Relaxed structures: amorphous Ti40Ge37La23 oxide

A learned potential made each cell by melting and quenching, and DFT then relaxed it at 0 K.

A cell of the glass, with its volume free (Ge13La8O66Ti14), relaxed in r2SCAN+rVV10:
101
Lattice="10.989 0 0 0 10.989 0 0 0 10.989" pbc="T T T"
Ge 10.491 0.791 0.031
O 3.961 6.658 0.043
Ge 10.015 4.585 0.238
O 6.442 7.332 0.209
O 2.644 3.479 0.252
O 4.784 9.993 0.521
Ti 2.253 5.488 0.565
La 7.245 9.855 0.601
O 8.869 5.897 0.745
Ti 3.425 8.518 0.72
O 9.302 3.16 0.879
O 0.477 4.938 1.135
Ge 5.31 6.077 1.134
O 1.979 7.238 1.394
O 10.498 8.417 1.514
Ti 4.045 3.004 1.629
O 0.137 0.936 1.657
O 6.236 2.796 1.713
O 3.835 4.907 1.695
O 2.334 9.715 1.796
O 7.831 0.471 1.963
O 2.845 1.765 2.202
O 4.712 7.597 2.175
O 6.3 5.536 2.521
O 7.314 8.546 2.638
Ti 1.596 0.167 2.684
Ti 1.078 8.202 2.785
Ge 7.108 1.678 2.885
La 10.485 3.071 2.968
La 8.924 6.94 3.119
O 4.301 3.275 3.526
Ge 5.893 7.989 3.465
O 1.647 4.001 3.555
O 0.26 6.881 3.649
O 0.544 9.956 3.646
O 8.367 2.468 3.78
O 5.927 1.181 4.071
O 0.904 1.512 4.076
Ti 2.567 2.617 4.107
Ti 5.377 4.915 4.088
O 2.472 8.064 4.128
O 2.91 0.162 4.232
O 8.997 4.927 4.239
O 5.157 9.316 4.322
O 6.414 6.797 4.687
Ti 3.413 9.496 4.699
O 3.989 5.643 4.848
O 6.393 3.809 5.144
La 1.763 5.854 5.248
O 9.011 8.085 5.174
Ti 8.359 3.67 5.333
Ti 0.191 0.123 5.383
O 9.53 0.098 5.641
O 10.273 3.061 5.571
Ti 6.073 1.634 5.833
O 2.459 3.254 5.875
O 0.581 9.419 6.354
O 7.652 2.08 6.479
Ge 10.039 8.571 6.512
O 3.533 9.393 6.535
O 6.28 10.851 6.643
La 7.57 7.028 6.765
O 4.626 1.973 6.898
O 0.766 1.014 6.984
O 8.287 4.696 6.962
Ti 0.203 2.859 7.092
O 10.332 6.92 7.136
Ge 3.52 3.244 7.297
O 0.714 4.666 7.312
Ge 5.092 9.788 7.336
O 2.047 7.002 7.476
O 4.281 4.699 7.742
O 8.87 9.185 7.667
O 5.737 8.229 7.791
La 8.342 0.463 8.063
O 9.688 2.716 8.141
Ti 0.662 6.228 8.348
O 2.246 2.754 8.431
La 1.808 10.005 8.437
Ge 8.628 4.157 8.603
O 4.142 10.611 8.56
La 4.017 6.681 8.724
O 7.712 5.883 9.011
O 7.51 3.041 9.528
O 10.059 4.918 9.494
O 0.344 7.743 9.529
O 6.399 0.147 9.672
O 1.919 5.619 9.806
O 2.945 8.683 10.028
Ge 2.072 2.279 10.114
Ti 4.698 0.299 10.214
O 0.328 2.097 10.157
O 2.725 0.689 10.284
O 8.927 0.428 10.431
O 8.772 8.317 10.391
O 0.226 10.209 10.378
Ge 7.914 6.736 10.508
O 4.904 2.203 10.767
Ge 10.519 8.6 10.767
Ge 6.41 3.189 10.896
O 5.899 4.844 10.86

A cell of the glass, with its volume free (Ge13La8O66Ti14), relaxed in r2SCAN+rVV10:
101
Lattice="10.8774 0 0 0 10.8774 0 0 0 10.8774" pbc="T T T"
O 8.03 0.144 0.004
O 7.626 3.461 0.07
O 2.121 8.291 0.125
Ti 6.994 9.493 0.264
O 10.362 9.801 0.298
Ge 8.486 6.947 0.447
O 5.375 8.265 0.392
O 2.682 3.942 0.638
O 5.279 2.631 0.737
O 7.103 5.953 0.944
O 9.948 2.055 0.959
La 1.599 5.881 0.975
Ti 5.15 6.474 1.097
O 10.098 7.161 1.213
O 5.722 10.615 1.341
Ti 6.901 3.942 1.707
O 7.956 8.507 1.712
Ge 5.438 1.35 1.968
Ti 10.141 8.925 1.995
O 3.513 6.787 2.087
La 3.595 9.194 2.08
O 5.423 4.834 2.288
Ge 9.943 2.984 2.446
O 0.369 4.129 2.462
O 1.374 1.263 2.644
O 8.503 3.99 2.711
O 0.913 9.485 2.662
O 3.971 1.086 2.833
O 6.757 2.156 2.791
O 5.642 7.653 2.823
O 9.394 10.469 2.823
Ge 0.126 0.211 3.346
O 1.168 6.457 3.345
Ti 7.301 7.897 3.427
O 2.885 3.873 3.503
O 7.796 6.202 3.609
O 9.935 1.794 3.725
Ti 2.618 2.039 3.705
O 9.585 8.108 3.801
Ti 1.215 4.514 4.165
La 4.409 5.814 4.183
O 6.888 9.59 4.303
Ge 10.733 6.973 4.409
O 3.782 9.195 4.518
La 7.899 0.851 4.681
O 10.23 5.298 4.837
O 1.052 2.862 4.913
Ti 8.244 4.951 4.907
O 0.533 10.849 5.045
Ge 5.374 9.42 5.236
O 5.546 0.542 5.35
O 2.975 1.171 5.312
O 6.362 4.988 5.397
O 5.87 7.545 5.365
O 8.389 3.218 5.526
O 2.254 5.431 5.505
O 0.543 7.576 5.948
Ti 0.381 1.581 6.196
Ge 4.41 1.489 6.317
O 8.258 6.249 6.345
O 4.41 3.272 6.363
La 2.061 9.586 6.392
O 9.541 1.073 6.462
Ge 6.462 6.378 6.612
Ge 1.687 6.322 6.918
O 5.181 9.453 7.015
O 8.29 9.539 7.184
Ti 8.639 2.542 7.291
O 2.809 7.587 7.308
O 1.436 0.773 7.417
O 7.056 1.713 7.367
O 10.824 3.062 7.367
O 5.019 5.783 7.528
Ge 4.213 4.262 7.816
O 0.355 5.755 7.931
Ge 6.762 9.269 7.856
O 4.152 0.987 7.958
O 2.611 4.973 8.072
La 9.376 7.414 8.093
O 6.669 7.483 8.097
O 8.312 4.152 8.224
Ti 0.945 3.964 8.557
O 0.332 8.688 8.611
O 2.658 9.926 8.945
Ge 2.498 0.874 8.978
O 2.313 2.714 9.05
O 9.107 1.924 9.246
La 4.216 7.917 9.167
O 4.83 3.496 9.279
O 6.153 9.933 9.381
La 6.403 1.522 9.547
O 0.815 0.541 9.939
Ti 9.007 3.999 9.85
O 9.074 5.854 10.027
Ti 1.051 9.439 10.016
O 0.041 4.06 10.081
O 8.105 8.268 10.163
O 3.572 1.122 10.483
O 4.232 6.054 10.523
Ti 9.846 0.802 10.566
Ge 3.631 2.913 10.57

A cell of the glass, with its volume free (Ge13La8O66Ti14), relaxed in r2SCAN+rVV10:
101
Lattice="11.0636 0 0 0 11.0636 0 0 0 11.0636" pbc="T T T"
O 4.068 0.448 0.026
O 10.062 2.96 0.117
Ti 5.171 9.972 0.26
O 7.462 4.15 0.4
La 1.293 5.688 0.638
Ge 9.617 1.417 0.834
O 10.062 5.683 0.771
O 6.458 6.588 0.797
O 8.671 8.409 0.81
O 4.443 8.369 0.919
La 3.459 2.443 1.446
O 6.173 10.688 1.51
O 8.241 1.923 1.73
O 10.985 0.866 1.81
Ge 5.424 7.336 2.007
O 1.408 3.726 2.105
O 3.968 4.42 2.484
Ge 7.118 0.88 2.588
O 1.975 6.727 2.571
Ti 8.258 8.888 2.554
O 2.661 0.511 2.707
O 5.613 1.901 2.664
O 8.358 10.622 2.794
O 6.54 8.347 3.002
Ti 0.809 0.4 3.265
O 4.803 6.525 3.43
O 3.632 9.041 3.434
O 0.856 9.434 3.419
Ti 1.945 7.991 3.735
Ge 1.049 3.791 3.769
O 9.344 8.297 3.837
Ge 3.567 10.716 3.933
O 10.509 4.425 4.109
Ti 4.12 4.691 4.149
O 7.452 1.495 4.33
O 0.884 2.09 4.318
O 10.569 11.031 4.449
O 5.11 0.088 4.58
Ti 5.644 1.974 4.636
O 3.915 2.733 4.588
O 6.014 4.134 4.581
O 8.398 5.897 4.595
O 2.206 4.654 4.829
O 0.281 7.18 4.863
Ge 10.121 5.901 5.024
Ti 10.482 9.234 4.975
La 5.206 8.167 5.135
O 2.404 10.878 5.275
Ge 7.302 4.875 5.478
O 2.641 7.988 5.511
La 9.634 1.624 5.658
O 8.984 10.075 5.907
O 4.251 6.043 6.033
O 8.135 3.547 6.317
La 2.523 2.006 6.511
O 5.769 2.065 6.583
O 0.44 9.294 6.591
O 10.505 5.338 6.673
Ti 2.293 9.506 6.704
O 6.819 5.905 6.827
La 1.757 6.123 6.929
O 9.216 7.467 6.915
O 4.301 9.523 6.886
O 6.734 8.681 6.973
O 0.286 1.777 7.114
Ge 8.44 8.993 7.153
Ge 7.108 2.642 7.5
Ge 5.198 5.896 7.531
O 8.373 1.434 7.923
O 1.986 3.969 7.976
O 2.279 10.841 7.97
O 4.659 4.404 8.155
O 2.272 8.157 8.195
Ti 5.445 9.287 8.246
Ti 9.678 6.175 8.282
O 6.314 10.855 8.516
O 4.988 7.311 8.573
O 8.9 9.705 8.699
O 3.268 1.924 8.861
O 7.032 3.707 8.861
O 0 6.981 8.903
O 9.925 4.491 9.137
Ti 7.898 0.278 9.318
La 0.359 2.517 9.263
Ti 3.304 3.892 9.357
La 0.256 9.426 9.416
Ge 3.008 0.293 9.606
O 4.003 9.625 9.601
O 8.29 6.513 9.703
O 2.977 5.893 9.795
Ti 3.145 7.731 9.758
O 6.523 8.985 10.227
O 1.36 0.302 10.27
O 6.999 1.47 10.392
O 9.5 0.321 10.513
Ge 6.465 3.157 10.461
O 4.765 3.392 10.697
O 2.058 3.558 10.685
Ti 9.124 4.631 10.842
Ge 7.503 7.605 10.829
O 1.763 8.136 10.791

A cell of the glass, with its volume free (Ge13La8O66Ti14), relaxed in r2SCAN+rVV10:
101
Lattice="10.8463 0 0 0 10.8463 0 0 0 10.8463" pbc="T T T"
O 9.385 7.977 -0.001
O 4.849 2.472 0.177
O 0.074 2.878 0.427
Ti 4.029 4.236 0.459
Ti 9.179 3.524 0.77
O 0.84 6.219 0.84
Ti 1.993 10.528 0.752
Ge 9.898 6.474 0.957
O 7.181 9.462 1.023
O 7.403 3.152 1.16
O 6.852 6.889 1.214
O 2.505 1.662 1.281
La 5.326 0.109 1.614
O 0.465 0.199 1.615
Ge 0.696 1.95 1.816
O 2.513 4.153 1.843
O 5.078 4.632 1.957
O 9.498 4.909 2.039
Ti 5.339 6.489 2.205
O 3.044 9.907 2.151
Ge 1.716 5.668 2.318
O 9.58 2.107 2.355
O 3.207 6.616 2.542
O 4.96 8.329 2.541
O 9.611 7.228 2.557
Ge 3.135 8.363 3.018
O 7.336 0.215 3.11
O 4.829 2.11 3.098
O 1.292 8.153 3.075
La 7.669 8.473 3.202
Ti 3.199 2.825 3.346
La 6.726 3.638 3.411
O 1.289 2.334 3.47
O 9.72 9.872 3.464
Ti 9.124 0.87 3.596
O 0.697 5.447 3.748
Ge 9.764 5.732 3.708
O 6.147 6.169 3.769
Ge 0.385 9.227 4.11
O 5.155 10.39 4.285
O 3.394 4.329 4.402
O 8.877 4.367 4.475
O 1.565 10.46 4.497
O 3.43 8.188 4.797
Ge 6.704 0.279 4.881
O 7.797 1.727 4.923
O 8.903 6.762 4.944
O 10.235 1.198 4.971
O 3.001 1.915 5.146
Ti 1.13 1.173 5.358
O 7.576 9.687 5.387
Ge 4.341 9.483 5.557
O -0.001 8.568 5.738
O 6.663 3.943 5.842
La 4.696 6.062 5.944
Ti 2.384 3.869 6.006
Ti 8.21 5.23 6.077
O 5.88 1.13 6.327
O 6.861 6.368 6.521
O 1.066 2.713 6.615
O 3.468 10.619 6.551
O 2.224 5.493 6.687
O 5.28 8.615 6.748
Ti 4.152 1.621 6.754
Ti 7.353 2.516 6.907
O 3.891 3.46 6.961
O 0.788 0.149 7.08
O 8.79 3.678 7.247
La 8.01 8.235 7.154
Ge 0.737 9.239 7.195
O 9.217 6.13 7.531
O 8.406 0.978 7.888
O 2.067 8.369 7.911
O 4.315 6.391 8.233
O 6.392 2.779 8.37
O 10.24 8.882 8.362
O 3.96 1.239 8.512
La 10.732 1.927 8.604
La 3.98 9.507 8.709
O 0.174 4.404 8.766
Ti 9.326 4.817 8.774
La 2.05 5.882 8.971
O 7.339 9.417 9.161
Ge 7.958 0.2 9.405
O 7.089 6.874 9.368
Ge 5.341 6.353 9.65
O 8.629 3.149 9.806
O 1.559 0.888 9.852
O 2.793 3.599 9.923
Ti 3.14 1.78 10.109
O 5.741 4.649 10.149
Ge 10.367 9.244 10.109
O 9.59 -0.001 10.161
Ti 6.568 2.921 10.232
O 5.173 8.123 10.293
O 6.798 0.998 10.405
O 9.219 5.36 10.593
O 1.177 9.115 10.633
Ge 6.987 8.198 10.664
O 3.751 10.752 10.702
O 3.802 5.994 10.765

A cell of the glass, with its volume free (Ge13La8O66Ti14), relaxed in r2SCAN+rVV10:
101
Lattice="10.9802 0 0 0 10.9802 0 0 0 10.9802" pbc="T T T"
O 6.165 10.3 0.125
O 3.689 2.856 0.25
O 9.762 5.38 0.325
Ge 2.49 1.538 0.537
La 4.046 6.097 0.541
O 7.643 7.24 0.634
O 3.045 10.912 0.696
O 4.129 8.323 0.806
La 0.658 4.123 0.905
La 8.534 9.958 1.154
O 7.194 4.465 1.462
O 10.093 7.982 1.493
Ge 7.169 6.161 1.944
O 1.898 2.175 2.078
O 10.684 0.051 2.327
O 2.645 4.764 2.264
La 6.386 2.475 2.374
O 5.531 6.527 2.352
O 10 3.132 2.476
O 8.2 0.932 2.715
O 1.716 7.415 2.735
O 7.061 9.675 2.921
Ge 9.887 1.426 2.988
Ge 9.95 7.008 2.954
O 4.409 1.537 3.082
O 10.893 5.504 3.103
O 8.27 6.622 3.233
Ti 2.941 3.025 3.374
La 1.211 9.583 3.406
Ti 1.929 5.931 3.632
O 4.627 3.883 3.937
O 3.461 9.956 3.876
La 5.377 8.328 4.11
O 1.443 3.762 4.272
Ti 10.347 3.951 4.332
O 10.335 8.108 4.261
Ti 7.485 10.739 4.347
O 3.658 6.454 4.424
Ti 4.124 0.462 4.613
O 10.375 1.986 4.59
O 2.552 1.666 4.688
O 7.161 1.812 4.735
O 8.781 4.561 4.879
O 9.221 10.485 4.916
O 6.359 6.148 4.973
O 5.716 10.669 5.025
Ge 4.87 5.19 5.085
O 7.394 8.911 5.336
O 1.33 6.147 5.401
Ti 9.13 8.76 5.608
Ti 1.072 2.004 5.735
O 1.828 8.698 5.731
O 0.78 0.157 5.768
O 4.705 1.906 6.113
Ge 7.666 5.387 6.146
Ge 6.429 2.338 6.219
O 6.213 4.104 6.237
O 10.915 3.551 6.257
Ti 2.623 7.028 6.252
O 8.666 6.873 6.418
O 4.369 8.093 6.489
O 3.95 5.371 6.638
O 3.414 10.929 6.726
Ge 1.842 10.12 6.761
O 1.97 2.12 7.343
O 8.486 4.321 7.49
O 9.43 8.894 7.45
Ge 3.669 1.649 7.574
O 6.63 6.122 7.632
Ge 10.201 4.092 7.748
O 7.019 1.858 7.755
O 2.234 7.178 8.021
Ti 5.123 5.215 8.149
O 0.13 5.499 8.135
Ti 8.081 7.634 8.124
Ge 4.854 8.256 8.146
O 6.562 8.753 8.233
O 4.249 3.361 8.297
O 1.137 9.842 8.303
O 9.657 0.296 8.548
La 7.148 0.101 9.131
O 4.39 1.092 9.14
O 4.59 6.729 9.068
Ti 10.467 9.57 9.089
O 10.124 3.109 9.214
Ge 1.115 6.493 9.151
O 4.12 9.438 9.174
O 8.541 6.325 9.276
O 0.008 7.706 9.792
Ge 4.884 2.742 9.896
O 5.55 4.549 9.943
O 8.728 8.879 9.857
Ti 10.323 1.228 9.964
La 7.989 3.961 10.121
O 1.878 5.668 10.486
O 1.076 1.992 10.588
O 10.765 10.485 10.631
O 6.374 2.196 10.68
Ti 9.364 7.066 10.795
O 8.824 1.382 10.898
Ti 4.407 9.825 10.947

A cell of the glass, with its volume free (Ge13La8O66Ti14), relaxed in r2SCAN+rVV10:
101
Lattice="10.9377 0 0 0 10.9377 0 0 0 10.9377" pbc="T T T"
O 7.51 2.003 0.167
O 5.054 2.234 0.209
O 3.626 8.518 0.169
Ti 2.822 10.655 0.244
Ge 2.928 4.472 0.469
Ti 6.057 0.523 0.656
Ti 6.266 3.446 0.861
O 0.847 7.048 1.05
O 7.352 10.168 1.009
O 9.872 4.764 1.127
O 4.563 10.55 1.119
O 4.647 4.696 1.202
O 5.859 7.726 1.445
O 8.535 7.959 1.403
O 1.956 0.819 1.496
La 0.227 2.736 1.67
Ti 4.336 8.665 2.044
O 2.35 4.436 2.156
O 7.396 3.676 2.321
O 2.567 9.359 2.35
O 6.208 1.249 2.501
La 10.156 6.563 2.563
Ti 7.202 8.515 2.678
O 9.174 1.437 2.769
Ge 3.859 5.11 2.936
O 3.679 6.924 2.944
O 10.864 10.225 2.96
Ge 7.581 2.159 3.138
Ti 1.702 10.761 3.061
O 5.497 9.321 3.318
O 10.354 4.128 3.491
O 1.073 1.737 3.731
O 5.194 4.296 3.787
O 8.02 9.957 3.827
Ge 9.484 10.909 3.778
O 7.652 7.286 3.862
O 1.114 7.41 4.083
O 2.975 5.183 4.599
O 2.887 10.71 4.57
Ge 2.741 6.966 4.678
O 7.367 1.845 4.832
La 5.705 0.128 4.911
O 3.388 2.648 5.043
O 9.984 6.156 5.133
Ge 1.658 2.431 5.209
Ge 10.117 4.342 5.174
O 9.735 0.571 5.439
Ge 4.514 3.984 5.407
O 4.081 7.905 5.373
O 10.681 9.089 5.513
Ge 0.24 7.403 5.78
O 0.628 3.658 5.993
O 8.697 3.883 6.054
La 7.797 7.385 6.233
Ge 2.728 10.909 6.315
O 5.772 3.119 6.422
O 1.817 6.849 6.36
O 1.435 1.159 6.472
O 4.676 5.287 6.593
Ge 9.936 10.231 6.656
O 4.286 0.578 6.754
Ti 7.825 2.31 6.765
O 5.824 9.135 6.965
O 6.896 0.661 7.129
Ge 4.165 8.45 7.061
O 8.425 9.488 7.138
O 2.675 9.425 7.235
O 10.086 7.335 7.282
O 9.254 1.719 7.792
Ti 6.073 4.552 7.804
O 2.737 3.178 7.897
O 6.966 6.07 7.891
O 0.079 10.511 8.01
La 2.702 5.471 8.127
Ti 6.907 10.179 8.309
O 7.177 3 8.428
O 4.187 7.388 8.401
O 0.308 5.038 8.507
La 0.684 2.571 8.565
La 4.561 1.95 8.686
Ti 10.584 6.646 8.884
O 1.29 7.421 9.143
O 4.913 4.534 9.165
O 7.008 8.514 9.534
O 8.517 10.703 9.55
O 5.93 0.097 9.619
Ti 8.619 1.725 9.646
O 2.841 0.672 9.729
Ti 10.706 10.296 9.786
O 9.555 3.347 9.893
O 9.048 6.298 9.852
O 9.922 8.69 10.086
La 5.485 6.761 10.243
O 10.435 1.1 10.411
Ge 8.886 4.78 10.65
O 2.997 6.002 10.562
O 1.843 3.353 10.684
O 1.276 9.65 10.705
O 7.112 4.76 10.813
Ti 1.914 7.746 10.826
Ti 8.221 8.988 10.774
